Relaxed surfaces of AgLi3Rh4Sn4Cd4 (P-43m)

Miller indices refer to the conventional cell with roughly a = 6.4 Å. A slab's termination, or an adsorbate's site, needn't be the most stable one. Unless it was free, the lattice is the bulk crystal's, which may come from another functional.

A (110) slab (2 Ag, 8 Cd, 6 Li, 8 Rh and 8 Sn atoms), relaxed in RPBE with the first 16 atoms held:
32
Lattice="6.6082 0 0 0 9.3454 0 0 0 21.4336" pbc="T T F"
Sn 1.667 0 9.516
Cd 4.939 0 9.512
Rh 0 2.336 9.536
Li 3.304 2.336 9.536
Rh 0 7.009 9.536
Li 3.304 7.009 9.536
Sn 1.667 4.673 9.557
Cd 4.939 4.673 9.561
Ag 0 0 11.873
Rh 3.304 0 11.873
Cd 1.669 2.361 11.873
Sn 4.942 2.357 11.873
Li 0 4.673 11.873
Rh 3.304 4.673 11.873
Cd 1.669 6.985 11.873
Sn 4.942 6.988 11.873
Cd 1.673 2.333 7.033
Ag 6.56 4.673 6.965
Cd 1.673 7.012 7.033
Li 6.509 0 7.091
Sn 4.818 2.356 7.152
Sn 4.818 6.989 7.152
Rh 3.294 0 7.378
Rh 3.287 4.673 7.418
Rh 6.584 2.346 13.992
Rh 6.584 7 13.992
Li 3.162 2.339 14.327
Sn 1.461 4.673 14.304
Cd 4.954 4.673 14.338
Li 3.162 7.006 14.327
Sn 1.441 0 14.389
Cd 4.91 0 14.378

A (110) slab (2 Ag, 8 Cd, 6 Li, 8 Rh and 8 Sn atoms), relaxed in RPBE with the first 16 atoms held:
32
Lattice="6.6082 0 0 0 9.3454 0 0 0 21.4336" pbc="T T F"
Ag 6.56 4.673 5.715
Li 6.509 0 5.841
Cd 1.673 2.333 5.783
Cd 1.673 7.012 5.783
Sn 4.818 2.356 5.902
Sn 4.818 6.989 5.902
Rh 3.294 0 6.128
Rh 3.287 4.673 6.168
Sn 1.667 0 8.266
Cd 4.939 0 8.262
Rh 0 2.336 8.286
Li 3.304 2.336 8.286
Sn 1.667 4.673 8.307
Cd 4.939 4.673 8.311
Rh 0 7.009 8.286
Li 3.304 7.009 8.286
Ag 0.062 0 10.625
Rh 3.305 0 10.605
Sn 4.933 2.341 10.599
Cd 1.733 2.398 10.554
Li 6.57 4.673 10.594
Cd 1.733 6.948 10.554
Sn 4.933 7.004 10.599
Rh 3.393 4.673 10.809
Rh 0.032 2.333 12.685
Rh 0.032 7.012 12.685
Li 3.188 2.353 13.036
Sn 1.489 4.673 13.004
Li 3.188 6.993 13.036
Sn 1.486 0 13.125
Cd 4.948 0 13.095
Cd 5.056 4.673 13.121

A (110) slab (2 Ag, 8 Cd, 6 Li, 8 Rh and 8 Sn atoms), relaxed in RPBE with the first 16 atoms held:
32
Lattice="6.6082 0 0 0 9.3454 0 0 0 21.4336" pbc="T T F"
Sn 1.441 0 5.794
Cd 4.91 0 5.805
Cd 4.954 4.673 5.846
Li 3.162 2.339 5.856
Sn 1.461 4.673 5.88
Li 3.162 7.006 5.856
Rh 6.584 2.346 6.191
Rh 6.584 7 6.191
Ag 0 0 8.311
Rh 3.304 0 8.311
Cd 1.669 2.361 8.311
Sn 4.942 2.357 8.311
Li 0 4.673 8.311
Rh 3.304 4.673 8.311
Cd 1.669 6.985 8.311
Sn 4.942 6.988 8.311
Cd 4.933 0 10.637
Rh 0.004 2.283 10.588
Li 3.258 2.385 10.636
Cd 5.024 4.673 10.624
Li 3.258 6.96 10.636
Rh 0.004 7.062 10.588
Sn 1.656 0 10.69
Sn 1.564 4.673 10.665
Rh 3.28 4.673 12.724
Rh 3.304 0 12.799
Sn 4.827 2.367 12.992
Sn 4.827 6.978 12.992
Li 6.482 0 13.081
Cd 1.666 2.334 13.161
Cd 1.666 7.011 13.161
Ag 6.551 4.673 13.387

A (110) slab with H added as an adsorbate (2 Ag, 8 Cd, 1 H, 6 Li, 8 Rh and 8 Sn atoms), relaxed in RPBE with the first 16 atoms held:
33
Lattice="6.6082 0 0 0 9.3454 0 0 0 21.4336" pbc="T T F"
Sn 1.441 0 5.794
Cd 4.91 0 5.805
Cd 4.954 4.673 5.846
Li 3.162 2.339 5.856
Sn 1.461 4.673 5.88
Li 3.162 7.006 5.856
Rh 6.584 2.346 6.191
Rh 6.584 7 6.191
Ag 0 0 8.311
Rh 3.304 0 8.311
Cd 1.669 2.361 8.311
Sn 4.942 2.357 8.311
Li 0 4.673 8.311
Rh 3.304 4.673 8.311
Cd 1.669 6.985 8.311
Sn 4.942 6.988 8.311
Sn 1.653 0.001 10.638
Rh 0.021 2.265 10.577
Li 3.261 2.393 10.634
Cd 5.054 4.677 10.615
Li 3.258 6.954 10.636
Rh 0.027 7.079 10.58
Sn 1.581 4.667 10.654
Cd 4.916 9.344 10.726
Rh 3.322 4.669 12.697
Rh 3.088 9.327 12.87
Sn 4.85 2.347 12.969
Sn 4.83 7.008 12.985
Li 0.053 0.003 13.133
Cd 1.661 2.434 13.186
Cd 1.646 6.909 13.167
Ag 6.47 4.671 13.471
H 1.906 0.242 14.025

A (110) slab with H added as an adsorbate (2 Ag, 8 Cd, 1 H, 6 Li, 8 Rh and 8 Sn atoms), relaxed in RPBE with the first 16 atoms held:
33
Lattice="6.6082 0 0 0 9.3454 0 0 0 21.4336" pbc="T T F"
Ag 6.56 4.673 5.715
Li 6.509 0 5.841
Cd 1.673 2.333 5.783
Cd 1.673 7.012 5.783
Sn 4.818 2.356 5.902
Sn 4.818 6.989 5.902
Rh 3.294 0 6.128
Rh 3.287 4.673 6.168
Sn 1.667 0 8.266
Cd 4.939 0 8.262
Rh 0 2.336 8.286
Li 3.304 2.336 8.286
Sn 1.667 4.673 8.307
Cd 4.939 4.673 8.311
Rh 0 7.009 8.286
Li 3.304 7.009 8.286
Cd 1.754 2.406 10.533
Sn 4.951 2.309 10.59
Li 6.543 4.658 10.603
Cd 1.729 6.913 10.649
Sn 4.922 7.003 10.56
Ag 0.082 9.314 10.638
Rh 3.314 9.328 10.585
Rh 3.472 4.658 10.823
Rh 0.082 2.29 12.666
Rh 6.463 6.966 12.763
Li 3.155 2.336 13.014
Sn 1.522 4.685 12.977
Cd 4.942 0.075 13.115
Li 3.409 6.949 13.082
Sn 1.533 9.285 13.108
Cd 5.076 4.539 13.166
H 5.255 7.319 13.892
